Relaxed surfaces of NaAgF2 (P63/mmc)

Miller indices refer to the conventional cell with roughly a = 3.2 Å, c = 11.6 Å. A slab's termination, or an adsorbate's site, needn't be the most stable one. Unless it was free, the lattice is the bulk crystal's, which may come from another functional.

A (10-12) slab (10 Ag, 20 F and 10 Na atoms), relaxed in r2SCAN with the first 14 atoms held:
40
Lattice="3.2335 0 0 0 12.9366 0 0 0 27.7161" pbc="T T F"
F 0 7.734 11.617
Ag 1.617 5.863 11.754
F 0 0.861 12.459
F 1.617 3.589 12.733
Ag 0 11.523 13.437
F 1.617 9.653 13.575
Na 1.617 1.619 13.858
Na 0 8.087 13.858
F 1.617 6.521 14.141
Ag 0 4.651 14.279
F 1.617 12.585 14.983
F 0 2.377 15.258
Ag 1.617 10.311 15.962
F 0 8.441 16.099
F 0.016 2.762 7.495
Ag 2.683 0.807 8.039
F 1.775 11.829 8.401
Na 1.62 3.68 8.572
Na 0.15 10.401 8.747
F 1.753 8.814 9.038
Ag 2.709 6.931 9.325
F 0.07 4.916 9.835
F 1.605 2.069 10.07
Ag 1.605 12.788 10.779
F 0.034 10.862 11.012
Na 3.228 2.801 11.318
Na 1.635 9.336 11.315
Na 3.201 0.434 16.394
Na 1.639 6.841 16.399
F 0.021 5.316 16.707
Ag 1.59 3.386 16.937
F 1.572 1.165 17.64
F 3.081 11.231 17.887
Ag 0.519 9.218 18.391
F 1.642 7.394 18.671
Na 0.053 5.785 18.968
Na 1.502 12.486 19.136
F 1.682 4.36 19.321
Ag 2.559 2.435 19.693
F 3.135 0.478 20.213

A (10-13) slab (20 Ag, 40 F and 20 Na atoms), relaxed in r2SCAN with the first 26 atoms held:
80
Lattice="6.4671 0 0 1.6168 14.3724 0 0 0 26.1806" pbc="T T F"
Ag 3.234 12.919 11.008
Ag 6.467 12.919 11.008
F 3.234 3.594 11.193
F 6.467 3.594 11.193
Na 3.234 1.457 11.954
Na 6.467 1.457 11.954
F 1.617 13.693 12.716
F 4.85 13.693 12.716
Ag 1.617 4.368 12.901
Ag 4.85 4.368 12.901
F 3.234 6.234 13.094
F 6.467 6.234 13.094
Na 1.617 7.825 13.09
Na 4.85 7.825 13.09
F 3.234 9.416 13.086
F 6.467 9.416 13.086
Ag 1.617 11.282 13.28
Ag 4.85 11.282 13.28
F 1.617 1.957 13.465
F 4.85 1.957 13.465
Na 3.234 14.193 14.226
Na 6.467 14.193 14.226
F 3.234 12.056 14.988
F 6.467 12.056 14.988
Ag 3.234 2.731 15.173
Ag 6.467 2.731 15.173
Na 6.539 4.357 7.464
F 3.217 2.245 8.27
F 6.472 2.411 8.277
Ag 2.323 7.454 8.482
Ag 5.493 7.497 8.515
F 3.115 9.439 8.481
F 6.326 9.467 8.485
Na 1.505 11.087 8.528
Na 4.731 11.093 8.532
F 3.122 12.646 8.516
F 6.358 12.631 8.523
F 1.574 5.435 8.65
Ag 3.25 0.089 8.675
F 5.006 5.395 8.68
Ag 6.464 0.135 8.784
Na 1.672 2.951 9.616
Na 4.791 2.963 9.585
F 1.614 0.896 10.533
F 4.869 0.907 10.527
Ag 3.387 5.903 10.66
Ag 6.615 5.914 10.697
F 1.579 7.82 10.847
Na 3.198 9.449 10.815
Na 6.437 9.45 10.815
F 1.58 11.011 10.798
F 4.81 11.011 10.803
F 4.793 7.823 10.86
F 1.655 7.83 15.333
F 4.907 7.827 15.321
F 1.653 4.639 15.382
F 4.89 4.639 15.378
Na 3.263 6.199 15.365
Na 6.502 6.201 15.366
Ag 3.086 9.736 15.484
Ag 6.313 9.747 15.521
F 6.47 0.381 15.647
F 3.215 0.371 15.653
Na 1.561 12.699 16.565
Na 4.909 12.687 16.596
Ag 1.62 1.143 17.397
Ag 4.834 1.189 17.505
F 1.659 10.215 17.531
F 4.694 10.255 17.5
Na 4.97 4.557 17.649
F 3.343 3.019 17.657
F 6.579 3.004 17.664
Na 1.728 4.563 17.652
F 3.375 6.183 17.696
F 6.586 6.211 17.7
Ag 4.207 8.153 17.666
Ag 7.378 8.196 17.698
F 3.228 13.239 17.903
F 6.484 13.405 17.91
Na 3.162 11.293 18.716

A (11-22) slab (28 Ag, 56 F and 28 Na atoms), relaxed in r2SCAN:
112
Lattice="11.2013 0 0 0 12.1014 0 0 0 25.7259" pbc="T T F"
F 4.124 3.129 7.94
F 9.35 3.083 7.884
F 10.255 9.14 7.871
F 4.288 9.183 7.948
Ag 7.96 1.481 7.959
Ag 0.44 7.539 7.951
Na 11.166 4.337 8.1
Na 8.43 10.378 8.096
Na 5.728 4.535 8.183
F 1.653 5.816 8.176
Na 2.687 10.59 8.186
F 6.747 11.86 8.181
F 7.411 5.83 8.642
F 1.002 11.887 8.636
Ag 4.734 1.318 9.011
Ag 3.675 7.368 9.003
Ag 10.518 1.251 9.19
Ag 9.091 7.299 9.211
F 0.931 2.944 9.447
F 7.467 8.984 9.441
F 6.627 2.923 9.511
Na 2.815 4.109 9.461
F 1.783 8.98 9.514
Na 5.589 10.155 9.481
Na 8.443 4.193 9.734
Na 11.163 10.248 9.715
F 10.338 5.398 9.919
F 4.567 5.454 9.898
F 3.838 11.505 9.908
F 9.267 11.451 9.913
Ag 1.956 0.992 10.518
Ag 6.46 7.032 10.531
Ag 7.485 0.954 10.696
Ag 0.905 7.019 10.686
F 3.709 2.584 11.019
F 9.353 2.551 11.039
F 4.682 8.624 11.045
F 10.257 8.609 11.016
Na 0.044 3.832 11.291
Na 5.583 3.842 11.27
Na 2.826 9.908 11.274
Na 8.351 9.87 11.286
F 1.92 5.104 11.527
F 6.479 11.134 11.525
F 7.48 5.085 11.637
F 0.915 11.15 11.626
Ag 3.765 6.674 12.033
Ag 4.656 0.625 12.055
Ag 10.283 0.602 12.081
Ag 9.296 6.652 12.118
F 0.91 2.186 12.588
F 6.527 2.194 12.599
F 1.9 8.249 12.608
F 7.464 8.231 12.576
Na 2.792 3.471 12.832
Na 8.41 3.446 12.894
Na 0 9.509 12.863
Na 5.601 9.509 12.863
F 4.674 4.724 13.127
F 10.291 4.731 13.138
F 3.738 10.788 13.149
F 9.302 10.77 13.118
Ag 1.905 0.265 13.608
Ag 0.918 6.315 13.645
Ag 7.436 0.243 13.693
Ag 6.545 6.292 13.671
F 3.721 1.832 14.089
F 10.286 7.869 14.1
F 9.281 1.814 14.199
F 4.722 7.884 14.201
Na 11.157 3.085 14.435
Na 2.85 9.149 14.44
Na 5.618 3.075 14.456
Na 8.376 9.111 14.452
F 7.493 4.333 14.707
F 1.848 4.367 14.687
F 0.944 10.41 14.71
F 6.52 10.395 14.681
Ag 3.716 5.963 15.03
Ag 10.296 11.999 15.04
Ag 9.246 5.925 15.208
Ag 4.741 11.987 15.194
F 0.863 1.519 15.807
F 6.634 1.463 15.828
F 7.363 7.514 15.818
F 1.934 7.568 15.813
Na 2.758 2.725 15.992
Na 0.039 8.771 16.011
F 4.574 3.994 16.214
Na 5.612 8.864 16.244
F 9.418 10.039 16.211
Na 8.387 2.809 16.265
F 10.271 3.973 16.279
F 3.735 10.034 16.285
Ag 0.683 5.666 16.536
Ag 2.11 11.72 16.515
Ag 6.467 5.6 16.715
Ag 7.527 11.651 16.723
F 3.791 1.087 17.084
F 10.2 7.131 17.09
F 9.549 1.101 17.55
Na 5.474 2.383 17.543
F 4.455 7.159 17.544
Na 8.515 8.429 17.54
Na 0.036 2.581 17.626
Na 2.771 8.641 17.63
F 1.851 3.835 17.841
F 7.078 3.788 17.786
Ag 3.241 5.437 17.766
F 6.913 9.836 17.778
Ag 10.761 11.48 17.775
F 0.946 9.879 17.855

A (11-28) slab (20 Ag, 40 F and 20 Na atoms), relaxed in r2SCAN:
80
Lattice="5.6007 0 0 0 17.415 0 0 0 24.8142" pbc="T T F"
F 4.98 8.655 7.433
F 0.621 17.362 7.433
Na 0.126 6.502 7.549
Na 5.475 15.21 7.549
Ag 1.52 2.069 7.614
F 0.947 4.326 7.614
Ag 4.08 10.776 7.614
F 4.653 13.034 7.614
Ag 4.352 0.862 8.546
F 1.921 7.228 8.54
Ag 1.249 9.57 8.546
F 3.679 15.935 8.54
F 3.578 3.011 8.709
Na 2.719 5.109 8.661
F 2.023 11.719 8.709
Na 2.882 13.816 8.661
F 4.619 6.007 9.412
F 0.982 14.715 9.412
Na 5.513 3.927 9.622
Ag 3.794 8.353 9.605
Na 0.088 12.634 9.622
Ag 1.807 17.06 9.605
F 0.842 1.866 9.901
F 4.758 10.574 9.901
F 1.796 4.789 10.674
F 3.805 13.496 10.674
Na 2.738 2.714 10.805
Ag 0.909 7.076 10.782
Na 2.862 11.422 10.805
Ag 4.692 15.783 10.782
F 3.706 0.644 10.918
F 1.895 9.352 10.918
F 4.613 3.621 11.711
F 0.988 12.329 11.711
Ag 3.706 5.892 11.816
Ag 1.894 14.599 11.816
Na 5.57 1.525 11.885
Na 0.03 10.233 11.885
F 4.655 8.138 11.953
F 0.946 16.845 11.953
Na 2.831 0.28 12.929
F 1.854 2.374 12.862
Na 2.77 8.987 12.929
F 3.746 11.082 12.862
Ag 0.906 4.62 12.999
Ag 4.695 13.328 12.999
F 1.813 6.891 13.103
F 3.788 15.598 13.103
F 4.695 1.161 13.896
F 0.905 9.868 13.896
Ag 3.709 3.437 14.032
Na 5.539 7.798 14.009
Ag 1.891 12.144 14.032
Na 0.062 16.506 14.009
F 4.596 5.724 14.141
F 1.004 14.431 14.141
F 3.643 8.646 14.913
F 1.958 17.354 14.913
Ag 0.993 2.159 15.21
Na 2.713 6.586 15.192
Ag 4.607 10.867 15.21
Na 2.888 15.293 15.192
F 1.818 4.505 15.402
F 3.782 13.213 15.402
F 0.777 7.501 16.106
F 4.823 16.209 16.106
Na 5.519 5.404 16.153
Na 0.081 14.111 16.153
Ag 4.049 0.942 16.269
F 4.722 3.284 16.274
Ag 1.551 9.65 16.269
F 0.879 11.992 16.274
F 3.748 6.186 17.2
Ag 4.321 8.443 17.201
F 1.853 14.893 17.2
Ag 1.28 17.151 17.201
Na 2.926 4.01 17.265
Na 2.675 12.718 17.265
F 2.18 1.858 17.381
F 3.421 10.565 17.381

A (11-21) slab (28 Ag, 56 F and 28 Na atoms), relaxed in r2SCAN:
112
Lattice="11.2013 0 0 2.8003 11.773 0 0 0 26.0302" pbc="T T F"
F 2.269 0.673 6.967
Na 0.149 0.314 7.421
F 9.444 1.266 7.592
Ag 2.856 2.541 7.641
F 3.813 4.349 8.076
F 9.397 4.485 8.063
Ag 7.872 2.82 8.172
Na 5.549 5.732 8.184
Na 11.182 5.698 8.211
F 1.674 7.038 8.51
F 7.248 7.022 8.477
F 13.286 10.439 8.667
F 7.416 10.203 8.932
Na 5.658 11.48 8.929
Na 11.314 11.552 8.916
Ag 8.92 8.548 8.998
Ag 3.303 8.582 9.025
F 6.644 1.097 9.2
F 1.03 1.068 9.346
Ag 10.388 2.649 9.464
F 6.483 4.276 9.582
F 12.118 4.26 9.621
Ag 4.837 2.587 9.654
Na 2.74 5.477 9.735
Na 8.355 5.535 9.73
F 4.558 6.786 9.892
F 10.2 6.818 9.92
Ag 6.397 8.404 10.288
Ag 12.025 8.394 10.326
F 10.354 10.067 10.322
F 4.658 10.058 10.417
Na 8.453 11.319 10.534
Na 2.815 11.347 10.626
F 3.777 0.799 10.73
F 9.345 0.8 10.797
Ag 1.894 2.47 10.998
Ag 7.545 2.427 11.089
F 9.301 4.078 11.246
F 3.728 4.062 11.267
Na 5.583 5.346 11.39
Na 11.189 5.322 11.387
F 1.879 6.587 11.606
F 7.459 6.585 11.587
Ag 3.705 8.201 11.89
Ag 9.3 8.204 11.882
F 13.077 9.828 12.041
F 7.5 9.842 12.054
Na 5.617 11.111 12.182
Na 11.199 11.099 12.19
F 0.938 0.607 12.445
F 6.515 0.598 12.39
Ag 10.28 2.231 12.582
Ag 4.652 2.199 12.655
F 6.512 3.832 12.831
F 0.921 3.836 12.854
Na 2.801 5.103 13.021
Na 8.4 5.116 13.009
F 4.689 6.387 13.199
F 10.28 6.382 13.176
Ag 6.55 8.02 13.375
Ag 12.123 7.988 13.448
F 4.686 9.621 13.64
F 10.263 9.612 13.586
Na 2.803 10.893 13.84
Na 8.385 10.881 13.848
F 3.701 0.377 13.976
F 9.325 0.391 13.989
Ag 1.901 2.015 14.149
Ag 7.496 2.018 14.141
F 3.742 3.634 14.443
F 9.322 3.632 14.424
Na 5.619 4.873 14.64
Na 11.213 4.897 14.643
F 1.901 6.141 14.785
F 7.473 6.157 14.763
Ag 3.656 7.791 14.941
Ag 9.308 7.748 15.033
F 13.057 9.418 15.233
F 7.424 9.42 15.3
Na 11.187 10.645 15.405
Na 5.549 10.673 15.496
F 6.543 0.161 15.613
F 0.847 0.152 15.708
Ag 4.804 1.815 15.743
Ag 10.378 1.825 15.704
F 1.001 3.401 16.11
F 6.643 3.433 16.138
Na 2.846 4.683 16.301
Na 8.462 4.741 16.295
F 4.718 5.943 16.448
F 10.285 5.959 16.409
Ag 6.364 7.632 16.377
Ag 12.015 7.57 16.566
F 10.172 9.151 16.684
F 4.557 9.122 16.83
Ag 7.898 1.637 17.005
Ag 2.282 1.671 17.032
F 3.785 0.016 17.098
Na 2.688 10.44 17.114
Na 8.343 10.512 17.101
F 11.917 11.553 17.363
F 9.528 3.181 17.52
F 3.953 3.196 17.553
Na 5.653 4.486 17.846
Na 11.221 4.521 17.819
Ag 3.329 7.398 17.858
F 1.805 5.734 17.967
F 7.388 5.869 17.954
Ag 8.345 7.678 18.389
F 12.958 8.953 18.438
Na 11.052 9.905 18.609
F 8.932 9.546 19.064
